Relaxed structures from a DFT study of Cl on S's site in free-standing monolayer GeS (puckered)

They can include metastable forms and reference structures, such as a clean host or a free molecule. Learned potentials proposed many of the starting structures, and made any amorphous part.

A slab (ClGe50S49, net moment 1 μB), relaxed in r2SCAN+rVV10:
100
Lattice="17.6653 0 0 0 23.0312 0 0 0 19" pbc="T T F"
Cl 17.658 0.462 7.271
Ge 3.64 22.907 8.948
Ge 17.633 4.612 8.96
Ge 14.004 4.686 9.01
Ge 0.003 18.31 9.019
Ge 7.132 22.935 9
Ge 10.662 22.997 9.03
Ge 14.211 0.058 9.055
Ge 6.973 4.506 9.099
Ge 10.525 4.555 9.065
Ge 3.517 9.135 9.11
Ge 7.002 9.115 9.112
Ge 10.519 9.169 9.098
Ge 14.083 9.193 9.08
Ge 17.656 9.164 9.088
Ge 0.005 13.749 9.082
Ge 14.121 13.746 9.089
Ge 3.54 13.763 9.087
Ge 7.061 13.778 9.1
Ge 10.592 13.765 9.097
Ge 14.184 18.348 9.054
Ge 3.563 18.365 9.053
Ge 7.12 18.388 9.07
Ge 10.654 18.383 9.07
S 1.827 21.214 9.121
S 15.8 3.094 9.216
Ge 3.417 4.45 9.176
S 5.397 21.269 9.237
S 12.33 2.982 9.334
S 8.922 21.356 9.324
S 12.473 21.426 9.338
Ge 0.187 22.832 9.34
S 1.578 2.89 9.359
S 5.211 2.876 9.387
S 8.778 2.925 9.358
S 1.745 7.545 9.408
S 5.246 7.498 9.431
S 8.775 7.527 9.408
S 12.305 7.587 9.377
S 15.857 7.583 9.364
S 12.346 12.144 9.397
S 15.895 12.146 9.388
S 1.773 12.152 9.395
S 5.303 12.164 9.409
S 8.818 12.169 9.408
S 1.796 16.748 9.355
S 15.906 16.705 9.363
S 5.334 16.785 9.387
S 8.888 16.774 9.386
S 12.415 16.771 9.392
S 16.001 21.447 9.395
S 3.492 0.413 11.226
Ge 0.89 1.513 11.174
S 7.07 0.564 11.306
S 10.639 0.649 11.329
S 14.243 0.749 11.334
S 17.595 5.245 11.296
S 14.07 5.287 11.339
S 0.035 19.032 11.311
S 3.552 19.126 11.347
S 14.211 19.119 11.349
S 7.004 5.176 11.404
S 10.551 5.233 11.372
S 7.035 9.843 11.406
S 3.518 9.851 11.408
S 10.557 9.851 11.403
S 14.106 9.853 11.39
S 17.649 9.852 11.39
S 14.139 14.437 11.393
S 0.016 14.454 11.383
S 3.549 14.477 11.384
S 7.082 14.497 11.398
S 10.617 14.474 11.397
S 7.122 19.096 11.356
S 10.685 19.114 11.358
Ge 15.931 2.505 11.49
S 3.456 5.162 11.454
Ge 1.781 20.692 11.493
Ge 8.801 2.199 11.648
Ge 12.393 2.288 11.639
Ge 8.894 20.706 11.64
Ge 12.441 20.741 11.636
Ge 5.35 20.753 11.576
Ge 5.16 2.049 11.65
Ge 1.71 6.81 11.699
Ge 5.234 6.773 11.729
Ge 8.762 6.805 11.702
Ge 12.297 6.874 11.673
Ge 15.858 6.87 11.657
Ge 1.755 11.458 11.697
Ge 5.283 11.459 11.709
Ge 8.796 11.458 11.707
Ge 12.334 11.456 11.698
Ge 15.882 11.458 11.691
Ge 15.908 16.049 11.674
Ge 1.778 16.075 11.667
Ge 5.312 16.096 11.688
Ge 8.861 16.1 11.688
Ge 12.394 16.065 11.695
Ge 15.99 20.659 11.694

A slab (ClGe50S49, net moment 1 μB), relaxed in HSE06:
100
Lattice="17.7165 0 0 0 23.2662 0 0 0 19" pbc="T T F"
Cl 0.026 0.396 7.207
Ge 3.68 23.086 8.905
Ge 14.268 0.05 9.036
Ge 17.677 4.689 8.956
Ge 14.025 4.764 9.006
Ge 7.169 23.13 8.969
Ge 10.707 23.217 9.011
Ge 6.981 4.546 9.095
Ge 10.539 4.609 9.061
Ge 14.119 9.299 9.148
Ge 0.015 18.466 9.053
Ge 3.585 18.527 9.092
Ge 10.699 18.541 9.113
Ge 14.235 18.499 9.084
Ge 7.156 18.555 9.118
S 1.847 21.408 9.102
S 15.833 3.176 9.179
Ge 3.427 4.497 9.161
Ge 3.526 9.236 9.176
Ge 7.021 9.22 9.178
Ge 10.545 9.273 9.167
Ge 17.708 9.269 9.153
Ge 0.009 13.879 9.169
Ge 3.556 13.895 9.177
Ge 7.087 13.911 9.192
Ge 10.627 13.897 9.19
Ge 14.167 13.877 9.178
S 5.439 21.454 9.224
S 1.566 2.948 9.315
S 8.794 2.968 9.341
S 12.357 3.044 9.309
S 8.971 21.567 9.315
S 12.527 21.655 9.336
Ge 0.221 23.041 9.288
S 5.217 2.913 9.37
S 12.336 7.688 9.425
S 15.899 7.687 9.406
S 1.812 16.912 9.418
S 15.963 16.866 9.425
S 16.069 21.68 9.395
S 1.748 7.644 9.455
S 5.261 7.6 9.477
S 8.797 7.629 9.457
S 1.783 12.285 9.488
S 5.322 12.299 9.505
S 8.848 12.303 9.506
S 12.386 12.277 9.491
S 15.945 12.276 9.48
S 8.928 16.943 9.459
S 12.461 16.932 9.461
S 5.363 16.957 9.456
Ge 0.917 1.533 11.11
S 3.503 0.4 11.169
S 7.093 0.563 11.263
S 10.676 0.674 11.297
S 14.288 0.794 11.299
S 14.103 5.341 11.34
S 17.636 5.298 11.297
S 0.05 19.245 11.325
Ge 15.987 2.539 11.439
S 3.462 5.209 11.443
S 7.017 5.222 11.401
S 10.571 5.281 11.372
S 3.574 19.345 11.363
S 7.162 19.319 11.385
S 10.735 19.337 11.378
S 14.268 19.34 11.354
S 3.528 9.95 11.475
S 7.056 9.943 11.475
S 17.701 9.949 11.457
S 10.589 9.952 11.473
S 14.147 9.952 11.46
S 0.023 14.615 11.459
S 3.567 14.642 11.463
S 10.656 14.634 11.48
S 14.19 14.597 11.473
S 7.111 14.662 11.479
Ge 1.8 20.91 11.48
Ge 5.168 2.033 11.616
Ge 8.82 2.206 11.618
Ge 12.427 2.323 11.605
Ge 8.939 20.935 11.636
Ge 5.382 20.979 11.568
Ge 12.497 20.965 11.634
Ge 1.712 6.849 11.725
Ge 8.778 6.845 11.729
Ge 12.321 6.919 11.701
Ge 15.898 6.921 11.68
Ge 1.79 16.241 11.73
Ge 15.963 16.213 11.736
Ge 16.055 20.873 11.695
Ge 5.243 6.811 11.754
Ge 1.76 11.553 11.779
Ge 5.298 11.554 11.793
Ge 8.822 11.554 11.793
Ge 12.372 11.553 11.781
Ge 15.93 11.553 11.772
Ge 12.44 16.225 11.765
Ge 5.336 16.263 11.756
Ge 8.897 16.265 11.759

A slab (ClGe50S49, charge +1), relaxed in HSE06:
100
Lattice="17.7165 0 0 0 23.2662 0 0 0 19" pbc="T T F"
Ge 0.132 22.91 7.605
Ge 3.639 22.881 7.726
Ge 7.116 23.166 8.035
Ge 3.566 18.422 8.068
Ge 17.679 18.419 8.083
Ge 7.125 18.482 8.141
S 1.819 21.295 8.056
Ge 10.665 0.011 8.214
Ge 10.566 4.633 8.231
Ge 7.069 4.668 8.177
Ge 3.535 4.773 8.194
Ge 3.513 9.256 8.247
Ge 3.532 13.837 8.195
Ge 7.092 13.85 8.221
Ge 10.623 13.847 8.241
Ge 14.143 13.836 8.243
Ge 17.689 13.829 8.211
Ge 10.665 18.546 8.199
Ge 14.198 18.523 8.194
Ge 14.248 0.158 8.344
S 5.239 3.081 8.321
S 1.679 3.184 8.266
Ge 14.099 4.597 8.264
Ge 17.574 4.771 8.254
Ge 7.052 9.24 8.252
Ge 10.588 9.211 8.275
Ge 14.112 9.241 8.287
Ge 17.67 9.26 8.272
S 5.412 21.435 8.276
S 1.762 16.857 8.425
S 8.909 21.627 8.45
S 8.798 3.01 8.468
S 1.751 12.235 8.539
S 5.312 12.249 8.539
S 5.351 16.867 8.47
S 8.911 16.923 8.524
S 15.909 16.855 8.494
S 12.333 3.006 8.565
S 1.731 7.646 8.557
S 5.273 7.631 8.552
S 8.808 7.612 8.569
S 12.362 7.589 8.585
S 15.892 7.641 8.585
S 8.855 12.242 8.563
S 12.376 12.232 8.577
S 15.914 12.23 8.561
S 12.426 16.949 8.55
S 12.508 21.759 8.579
S 15.947 3.02 8.659
S 16.055 21.833 8.675
Ge 1.296 1.232 9.396
S 3.393 0.507 9.994
S 6.924 0.661 10.314
S 3.539 19.246 10.348
S 0.034 19.202 10.366
S 7.102 19.27 10.424
S 10.529 0.69 10.519
Ge 5.093 2.241 10.541
S 3.497 5.29 10.517
S 7.011 5.262 10.506
S 10.548 5.287 10.548
S 3.521 9.949 10.546
S 3.539 14.59 10.48
S 7.096 14.599 10.512
S 10.635 14.601 10.531
S 14.161 14.578 10.537
S 17.711 14.58 10.498
S 10.671 19.344 10.479
S 14.237 19.326 10.484
Ge 1.771 20.847 10.45
S 14.123 5.295 10.57
S 17.681 5.357 10.567
S 7.054 9.938 10.551
S 10.596 9.913 10.573
S 14.135 9.933 10.583
S 17.689 9.942 10.571
Ge 5.314 20.855 10.628
S 14.166 0.885 10.654
Ge 8.694 2.266 10.752
Ge 5.27 6.896 10.846
Ge 1.753 11.562 10.848
Ge 5.295 11.561 10.845
Ge 1.767 16.197 10.754
Ge 5.315 16.197 10.783
Ge 8.867 16.209 10.826
Ge 12.407 16.199 10.849
Ge 15.94 16.18 10.807
Ge 8.858 20.907 10.754
Ge 12.457 20.93 10.839
Ge 12.229 2.35 10.884
Ge 8.764 6.887 10.861
Ge 12.301 6.907 10.875
Ge 1.766 6.951 10.852
Ge 15.901 6.957 10.879
Ge 8.832 11.537 10.865
Ge 12.358 11.539 10.88
Ge 15.911 11.551 10.868
Ge 16.065 20.815 10.892
Ge 15.62 2.795 10.983
Cl 0.37 1.693 11.395

A slab (ClGe50S49, net moment 1 μB), relaxed in HSE06:
100
Lattice="17.7165 0 0 0 23.2662 0 0 0 19" pbc="T T F"
Ge 0.004 13.905 8.003
Ge 3.55 13.908 7.998
Ge 7.085 13.917 7.991
Ge 10.627 13.916 7.992
Ge 14.174 13.909 7.999
Ge 0.01 18.547 8.043
Ge 3.551 18.533 8.006
Ge 7.087 18.576 8.015
Ge 10.639 18.607 8.033
Ge 3.545 9.213 8.081
Ge 7.069 9.215 8.072
Ge 0.027 9.262 8.073
Ge 10.593 9.276 8.056
Ge 14.167 9.285 8.062
Ge 14.19 18.591 8.053
Ge 0.045 23.137 8.121
Ge 3.557 23.234 8.127
Ge 7.096 23.223 8.105
Ge 14.19 0.013 8.241
Ge 3.523 4.595 8.21
Ge 7.12 4.606 8.178
Ge 10.647 4.6 8.219
Ge 14.147 4.657 8.189
Ge 10.623 23.252 8.154
Ge 17.645 4.615 8.307
S 1.778 12.303 8.313
S 5.32 12.305 8.308
S 8.855 12.312 8.305
S 12.398 12.306 8.309
S 15.945 12.3 8.314
S 1.775 16.928 8.3
S 5.326 16.937 8.29
S 8.87 16.981 8.301
S 12.414 16.99 8.321
S 15.947 16.955 8.32
S 8.849 21.594 8.346
S 1.768 7.628 8.442
S 5.304 7.605 8.436
S 8.852 7.643 8.417
S 12.379 7.698 8.391
S 15.954 7.689 8.402
S 1.804 21.572 8.383
S 5.306 21.622 8.385
S 12.426 21.635 8.39
S 15.981 21.618 8.436
S 5.321 3.011 8.474
S 8.88 2.998 8.512
S 1.723 2.988 8.556
S 12.437 3.035 8.593
S 15.852 3.064 8.72
S 3.548 10.013 10.346
S 7.081 10.01 10.34
S 10.615 10.032 10.338
S 14.167 10.026 10.347
S 0.002 14.62 10.298
S 3.554 14.623 10.292
S 7.097 14.641 10.284
S 10.632 14.645 10.283
S 14.171 14.629 10.292
S 3.563 19.209 10.315
S 7.087 19.256 10.317
S 10.634 19.288 10.331
S 7.095 0.621 10.416
S 10.613 0.58 10.444
S 3.585 0.668 10.439
S 0.008 10.025 10.351
S 0.023 19.207 10.354
S 14.186 19.271 10.36
Cl 0.139 0.542 10.497
S 3.53 5.326 10.493
S 7.093 5.342 10.465
S 10.635 5.401 10.486
S 17.694 5.42 10.55
S 14.151 5.524 10.454
S 14.161 0.507 10.563
Ge 1.785 11.631 10.621
Ge 5.318 11.624 10.614
Ge 8.842 11.634 10.613
Ge 12.39 11.639 10.617
Ge 15.946 11.634 10.622
Ge 1.78 16.22 10.599
Ge 5.322 16.237 10.589
Ge 12.405 16.244 10.605
Ge 15.948 16.225 10.61
Ge 8.863 16.254 10.591
Ge 8.857 20.893 10.636
Ge 5.32 6.939 10.747
Ge 8.846 6.981 10.736
Ge 12.354 7.089 10.715
Ge 15.937 7.1 10.728
Ge 1.802 20.787 10.677
Ge 5.318 20.833 10.662
Ge 15.974 20.821 10.717
Ge 12.406 20.907 10.67
Ge 8.91 2.18 10.786
Ge 1.868 2.289 10.807
Ge 5.385 2.253 10.751
Ge 1.787 6.992 10.761
Ge 12.554 2.286 10.878
Ge 15.345 2.586 11.009

A slab (ClGe50S49, net moment 1 μB), relaxed in HSE06:
100
Lattice="17.7165 0 0 0 23.2662 0 0 0 19" pbc="T T F"
Ge 3.603 23.023 7.345
Ge 0.166 23.174 7.526
Ge 7.112 23.152 7.524
S 1.743 3.156 7.594
Ge 7.123 4.628 7.599
Ge 3.566 4.747 7.553
Ge 3.534 9.237 7.623
Ge 7.099 9.242 7.634
Ge 3.548 13.888 7.601
Ge 7.108 13.897 7.612
Ge 10.656 13.896 7.642
Ge 17.712 13.888 7.639
Ge 3.555 18.515 7.565
Ge 7.118 18.531 7.588
Ge 17.695 18.542 7.64
Ge 10.689 4.566 7.732
Ge 10.649 9.226 7.657
Ge 14.184 9.231 7.699
Ge 17.698 9.237 7.674
Ge 14.181 13.891 7.665
Ge 10.667 18.576 7.653
Ge 14.212 18.593 7.699
S 1.786 21.449 7.711
Ge 10.66 23.23 7.728
S 5.291 3.059 7.771
Ge 17.507 4.543 7.795
S 5.377 21.478 7.782
S 8.865 2.994 7.949
Ge 14.3 4.35 7.915
S 5.317 7.644 7.94
S 1.773 12.287 7.93
S 5.33 12.292 7.91
S 8.88 12.294 7.936
S 1.762 16.937 7.896
S 5.335 16.923 7.887
S 8.903 16.944 7.92
S 8.895 21.585 7.924
Ge 14.228 0.157 8.006
S 1.759 7.631 7.957
S 8.865 7.629 7.957
S 12.414 7.618 7.989
S 15.946 7.632 8.036
S 12.415 12.282 7.968
S 15.947 12.281 7.968
S 15.939 16.936 7.973
S 12.446 16.985 7.977
S 12.486 21.697 8.082
S 12.392 2.911 8.197
S 16.078 21.883 8.311
S 16.03 2.777 8.591
Ge 1.284 1.608 9.336
S 3.446 0.597 9.578
S 6.951 0.655 9.793
S 3.537 5.282 9.891
S 7.067 5.292 9.908
S 3.553 9.974 9.911
S 7.091 9.973 9.922
S 10.63 9.963 9.947
S 0.018 14.615 9.931
S 3.557 14.62 9.889
S 7.103 14.625 9.902
S 10.649 14.631 9.932
S 0.055 19.241 9.94
S 7.09 19.247 9.881
S 3.557 19.261 9.855
S 10.64 19.279 9.946
S 10.469 0.613 10.035
Ge 5.15 2.264 10.021
S 0.044 5.335 10.045
S 10.611 5.331 10.004
S 0.016 9.977 9.961
S 14.175 9.972 9.985
S 14.182 14.613 9.96
S 14.223 19.311 9.998
S 14.172 5.361 10.088
Ge 1.807 20.885 10.07
Ge 5.331 20.872 10.114
Ge 8.705 2.242 10.228
Ge 5.298 6.889 10.229
Ge 1.792 11.586 10.231
Ge 5.321 11.583 10.208
Ge 8.862 11.576 10.232
Ge 1.79 16.227 10.2
Ge 5.328 16.228 10.188
Ge 8.872 16.236 10.215
Ge 8.849 20.866 10.22
S 13.965 0.643 10.344
Ge 1.817 6.934 10.259
Ge 8.819 6.918 10.253
Ge 15.978 6.944 10.343
Ge 12.378 6.957 10.295
Ge 12.396 11.575 10.266
Ge 15.956 11.578 10.267
Ge 12.42 16.23 10.264
Ge 15.96 16.212 10.262
Ge 12.415 20.889 10.333
Ge 12.181 2.224 10.495
Ge 16.04 20.824 10.491
Ge 15.536 2.369 11.008
Cl 17.111 0.847 11.655

A slab (ClGe50S49, charge -1), relaxed in HSE06:
100
Lattice="17.7165 0 0 0 23.2662 0 0 0 19" pbc="T T F"
Ge 3.618 23.048 7.235
Ge 3.526 9.218 7.426
Ge 7.088 9.228 7.435
Ge -0.002 13.925 7.399
Ge 3.545 13.921 7.353
Ge 7.107 13.922 7.371
Ge 10.662 13.916 7.408
Ge 14.188 13.922 7.436
Ge 3.557 18.599 7.369
Ge 7.134 18.554 7.384
Ge 17.685 18.63 7.435
Ge 7.13 23.129 7.399
Ge 3.502 4.642 7.456
Ge 7.076 4.58 7.501
Ge 10.651 9.209 7.462
Ge 14.196 9.207 7.502
Ge 17.702 9.211 7.477
Ge 10.674 18.586 7.468
Ge 14.212 18.644 7.541
S 1.771 21.543 7.493
Ge 0.199 0.179 7.604
S 1.744 3.028 7.602
Ge 10.685 4.547 7.63
S 5.334 16.96 7.635
S 5.411 21.453 7.599
Ge 10.685 23.206 7.628
S 5.27 3.009 7.727
Ge 17.542 4.409 7.72
S 1.772 12.316 7.682
S 5.325 12.318 7.66
S 8.88 12.312 7.688
S 12.424 12.301 7.726
S 15.953 12.31 7.726
S 8.914 16.939 7.679
S 1.758 17.007 7.652
Ge 14.34 4.28 7.846
S 1.76 7.622 7.797
S 5.312 7.64 7.768
S 8.86 7.627 7.785
S 12.418 7.609 7.822
S 12.456 16.996 7.753
S 15.942 16.982 7.753
S 8.92 21.561 7.785
Ge 14.272 0.134 7.943
S 8.854 2.986 7.859
S 15.952 7.614 7.867
S 12.494 21.672 7.983
S 12.38 2.905 8.125
S 16.097 21.927 8.284
S 16.029 2.719 8.609
S 3.488 0.474 9.496
Ge 1.345 1.625 9.596
S 3.551 14.661 9.628
S 6.968 0.596 9.68
S 0.019 10.018 9.742
S 3.551 10.018 9.693
S 7.087 10.016 9.703
S 10.632 10 9.729
S 7.095 14.642 9.653
S 10.653 14.633 9.694
S 14.194 14.634 9.727
S 0.028 14.653 9.681
S 7.102 19.196 9.686
S 0.07 19.282 9.724
S 3.551 19.285 9.654
S 3.532 5.304 9.78
S 7.06 5.32 9.79
S 14.183 10.008 9.767
S 10.638 19.213 9.775
Ge 1.796 21 9.802
S 10.452 0.583 9.933
S 0.047 5.353 9.939
S 10.605 5.366 9.883
Ge 1.791 16.287 9.939
Ge 5.325 16.267 9.924
S 14.218 19.262 9.853
Ge 5.343 20.853 9.917
Ge 5.114 2.142 9.968
S 14.178 5.383 9.977
Ge 1.791 11.632 9.985
Ge 5.316 11.63 9.961
Ge 8.862 11.618 9.986
Ge 12.403 11.611 10.023
Ge 15.962 11.619 10.025
Ge 8.874 16.244 9.967
Ge 12.423 16.243 10.029
Ge 15.97 16.249 10.024
Ge 8.684 2.195 10.125
Ge 1.816 6.946 10.118
Ge 5.281 6.911 10.072
Ge 8.807 6.95 10.093
Ge 12.386 6.98 10.139
Ge 8.854 20.804 10.06
Ge 15.995 6.959 10.188
Ge 12.413 20.819 10.205
S 13.901 0.626 10.288
Ge 12.139 2.206 10.413
Ge 16.04 20.819 10.379
Ge 15.46 2.314 11.02
Cl 16.921 0.743 11.765

A slab (ClGe50S49, charge +1), relaxed in rev-vdW-DF2:
100
Lattice="18.3517 0 0 0 21.881 0 0 0 19" pbc="T T F"
Ge 3.714 4.418 8.15
Ge 10.977 4.423 8.15
Ge 14.637 4.419 8.147
Ge 7.344 0.002 8.172
Ge 11.006 0.002 8.171
Ge 3.679 0.075 8.214
Ge 14.674 0.076 8.212
Ge 7.372 4.423 8.152
Ge 0.002 4.457 8.154
Ge 0 8.77 8.192
Ge 3.677 8.77 8.183
Ge 7.328 8.773 8.193
Ge 11.024 8.772 8.192
Ge 14.675 8.768 8.182
Ge 0 13.117 8.202
Ge 3.668 13.125 8.207
Ge 7.349 13.119 8.2
Ge 11.003 13.119 8.2
Ge 14.684 13.125 8.206
Ge 0 17.485 8.223
Ge 3.663 17.489 8.205
Ge 7.33 17.522 8.209
Ge 11.021 17.522 8.208
Ge 14.689 17.489 8.204
Ge 0.001 21.859 8.163
S 1.831 2.781 8.386
S 5.539 2.78 8.393
S 9.175 2.765 8.421
S 12.811 2.781 8.389
S 16.522 2.783 8.381
S 1.846 7.123 8.42
S 5.492 7.099 8.429
S 12.86 7.097 8.428
S 16.507 7.121 8.419
S 9.175 7.153 8.409
S 1.835 11.476 8.449
S 12.841 11.493 8.449
S 16.517 11.476 8.448
S 9.176 20.235 8.429
S 5.511 11.493 8.45
S 9.176 11.459 8.454
S 1.829 15.855 8.468
S 5.498 15.867 8.462
S 9.176 15.903 8.465
S 12.854 15.867 8.461
S 16.523 15.854 8.467
S 1.827 20.309 8.493
S 5.472 20.289 8.468
S 12.88 20.291 8.466
S 16.525 20.31 8.493
S 7.358 0.565 10.529
S 10.993 0.566 10.527
S 3.655 4.885 10.539
S 14.698 4.882 10.538
S 0.001 4.974 10.519
S 7.358 4.967 10.524
S 10.993 4.966 10.522
S 3.674 9.3 10.548
S 14.677 9.298 10.546
Cl 0.002 0.652 10.597
S 3.699 0.713 10.567
S 14.653 0.719 10.563
S 0 9.277 10.558
S 7.329 9.281 10.563
S 11.023 9.279 10.563
S 0 13.655 10.569
S 3.671 13.661 10.571
S 7.349 13.677 10.56
S 11.003 13.677 10.56
S 14.68 13.66 10.57
S -0.001 18.05 10.59
S 3.659 18.061 10.569
S 7.324 18.086 10.57
S 11.028 18.087 10.569
S 14.693 18.061 10.567
Ge 2.044 2.498 10.741
Ge 16.306 2.505 10.737
Ge 9.175 2.204 10.784
Ge 5.603 2.27 10.768
Ge 12.747 2.273 10.765
Ge 1.843 6.6 10.776
Ge 5.53 6.574 10.781
Ge 9.175 6.625 10.775
Ge 12.822 6.572 10.779
Ge 16.509 6.599 10.775
Ge 1.835 10.931 10.808
Ge 5.503 10.941 10.812
Ge 9.177 10.918 10.813
Ge 12.849 10.94 10.81
Ge 16.516 10.931 10.808
Ge 1.833 15.29 10.831
Ge 5.507 15.303 10.822
Ge 9.176 15.321 10.823
Ge 12.845 15.304 10.821
Ge 16.518 15.29 10.83
Ge 5.497 19.714 10.826
Ge 9.176 19.722 10.799
Ge 12.855 19.715 10.824
Ge 1.84 19.668 10.853
Ge 16.512 19.668 10.853

A slab (ClGe50S49, net moment 1 μB), relaxed in r2SCAN+rVV10:
100
Lattice="17.6653 0 0 0 23.0312 0 0 0 19" pbc="T T F"
S 1.756 3.127 7.538
Ge 3.57 4.708 7.549
Ge 3.577 22.801 7.456
Ge 7.096 4.574 7.622
Ge 0.139 22.944 7.606
Ge 7.079 22.921 7.627
Ge 3.509 9.168 7.7
Ge 7.066 9.181 7.719
Ge 10.609 9.155 7.739
Ge 17.631 9.159 7.747
Ge 3.52 13.771 7.746
Ge 3.528 18.344 7.726
Ge 7.078 18.351 7.745
S 5.276 3.002 7.798
Ge 10.641 4.526 7.754
Ge 17.466 4.509 7.757
Ge 14.131 9.155 7.779
Ge 7.071 13.778 7.76
Ge 10.61 13.776 7.788
Ge 14.124 13.773 7.808
Ge 17.645 13.772 7.782
Ge 10.614 18.393 7.804
Ge 14.152 18.413 7.841
Ge 17.624 18.378 7.803
S 1.767 21.232 7.845
Ge 10.617 22.98 7.811
Ge 14.238 4.317 7.91
S 5.342 21.261 7.917
Ge 14.172 0.116 8.042
S 8.832 2.944 7.985
S 1.739 7.548 7.997
S 12.369 7.535 8.041
S 5.291 7.577 7.991
S 8.827 7.559 8.009
S 5.296 12.17 8.037
S 8.851 21.349 8.047
S 15.886 7.546 8.084
S 1.751 12.166 8.056
S 8.839 12.17 8.065
S 12.365 12.159 8.097
S 15.886 12.161 8.092
S 5.299 16.748 8.053
S 1.737 16.771 8.058
S 8.854 16.764 8.082
S 12.389 16.802 8.124
S 15.879 16.763 8.127
S 12.346 2.871 8.201
S 12.426 21.437 8.188
S 16.019 21.636 8.407
S 15.985 2.732 8.528
Ge 1.279 1.657 9.342
S 3.417 0.636 9.681
S 6.927 0.668 9.89
S 3.508 5.195 9.902
S 7.033 5.222 9.94
S 0.04 5.218 10.039
S 10.568 5.257 10.038
S 3.525 9.843 10.008
S 7.055 9.847 10.027
S 10.588 9.832 10.048
S 3.526 14.459 10.049
S 3.525 19.084 10.019
S 7.049 19.063 10.041
S 10.45 0.627 10.112
Ge 5.136 2.294 10.078
S 14.121 5.263 10.112
S 0.002 9.843 10.053
S 14.123 9.838 10.084
S 0 14.457 10.089
S 7.063 14.459 10.065
S 10.602 14.47 10.092
S 14.125 14.455 10.116
S 0.033 19.066 10.106
S 10.588 19.082 10.102
S 14.16 19.11 10.142
Ge 1.778 20.719 10.215
Ge 8.686 2.255 10.287
Ge 1.79 6.832 10.292
Ge 5.26 6.804 10.275
Ge 8.781 6.845 10.302
Ge 12.339 6.868 10.344
Ge 5.285 11.45 10.331
Ge 5.295 20.694 10.26
S 13.94 0.658 10.374
Ge 15.933 6.829 10.382
Ge 1.769 11.45 10.351
Ge 8.824 11.445 10.358
Ge 12.35 11.439 10.39
Ge 15.898 11.441 10.386
Ge 1.767 16.068 10.366
Ge 5.294 16.065 10.357
Ge 8.828 16.072 10.382
Ge 12.368 16.073 10.42
Ge 15.897 16.056 10.421
Ge 8.806 20.682 10.358
Ge 12.165 2.249 10.52
Ge 12.36 20.692 10.461
Ge 15.958 20.649 10.617
Ge 15.58 2.331 10.962
Cl 17.121 0.725 11.544

A slab (ClGe50S49, net moment 1 μB), relaxed in rev-vdW-DF2:
100
Lattice="18.3517 0 0 0 21.881 0 0 0 19" pbc="T T F"
S 1.844 2.912 7.468
Ge 3.683 21.786 7.536
Ge 7.364 4.378 7.645
Ge 3.705 4.511 7.561
Ge 7.351 -0.002 7.683
Ge 18.209 4.333 7.729
Ge 11.029 8.727 7.722
Ge 3.651 8.756 7.666
Ge 7.347 8.764 7.695
Ge 18.322 8.758 7.724
Ge 3.658 13.138 7.695
Ge 7.348 13.14 7.705
Ge 11.019 13.138 7.745
Ge 18.329 13.144 7.749
Ge 3.654 17.501 7.718
Ge 7.34 17.519 7.726
Ge 0.127 0.029 7.767
Ge 11.047 0.004 7.823
S 5.49 2.77 7.781
Ge 11.051 4.369 7.78
Ge 14.681 8.748 7.769
Ge 14.666 13.142 7.778
Ge 14.695 17.541 7.83
Ge 18.307 17.522 7.813
Ge 11.018 17.551 7.786
Ge 14.806 4.183 7.935
S 1.807 7.109 7.916
S 5.502 7.134 7.914
S 9.175 7.105 7.94
S 1.818 11.504 7.947
S 5.505 11.503 7.916
S 1.812 20.161 7.863
S 5.516 20.204 7.898
Ge 14.743 0.129 8.033
S 9.192 2.735 7.955
S 12.864 7.081 7.982
S 16.506 7.12 8.019
S 9.185 11.496 7.951
S 12.84 11.491 8.003
S 16.498 11.501 7.994
S 1.8 15.886 7.974
S 5.497 15.873 7.952
S 9.184 15.894 7.98
S 12.862 15.914 8.025
S 16.494 15.859 8.05
S 9.187 20.249 7.996
S 12.859 2.698 8.147
S 12.904 20.286 8.131
S 16.652 20.468 8.364
S 16.62 2.534 8.476
Ge 1.411 1.792 9.569
S 3.544 0.602 9.837
S 7.241 0.589 10.018
S 3.636 4.871 9.959
S 7.299 4.902 10.011
S 3.668 9.305 10.022
Ge 5.372 2.258 10.134
S 0.063 4.907 10.076
S 10.98 4.953 10.121
S 0.009 9.31 10.081
S 7.33 9.304 10.052
S 10.996 9.279 10.081
S 14.674 9.297 10.127
S 0.004 13.667 10.115
S 3.669 13.673 10.054
S 7.335 13.673 10.065
S 11.002 13.694 10.102
S 14.662 13.67 10.143
S 3.66 18.064 10.078
S 7.303 18.073 10.085
S 10.976 18.058 10.148
S 10.914 0.546 10.182
S 14.687 4.968 10.209
S 0.034 18.024 10.184
S 14.686 18.044 10.196
Ge 9.076 2.206 10.317
Ge 5.455 6.519 10.263
Ge 1.858 6.551 10.276
Ge 9.121 6.567 10.298
Ge 12.827 6.602 10.348
Ge 1.846 10.947 10.303
Ge 5.493 10.946 10.274
Ge 9.166 10.932 10.307
Ge 16.52 10.938 10.349
Ge 1.838 15.308 10.334
Ge 5.501 15.31 10.306
Ge 9.162 15.325 10.332
Ge 1.848 19.71 10.265
Ge 5.485 19.725 10.277
S 14.522 0.558 10.411
Ge 16.577 6.561 10.375
Ge 12.827 10.925 10.356
Ge 12.838 15.326 10.379
Ge 16.511 15.295 10.396
Ge 9.143 19.707 10.354
Ge 12.698 2.196 10.518
Ge 12.833 19.679 10.46
Ge 16.551 19.619 10.645
Ge 16.26 2.217 10.934
Cl 17.822 0.522 11.532
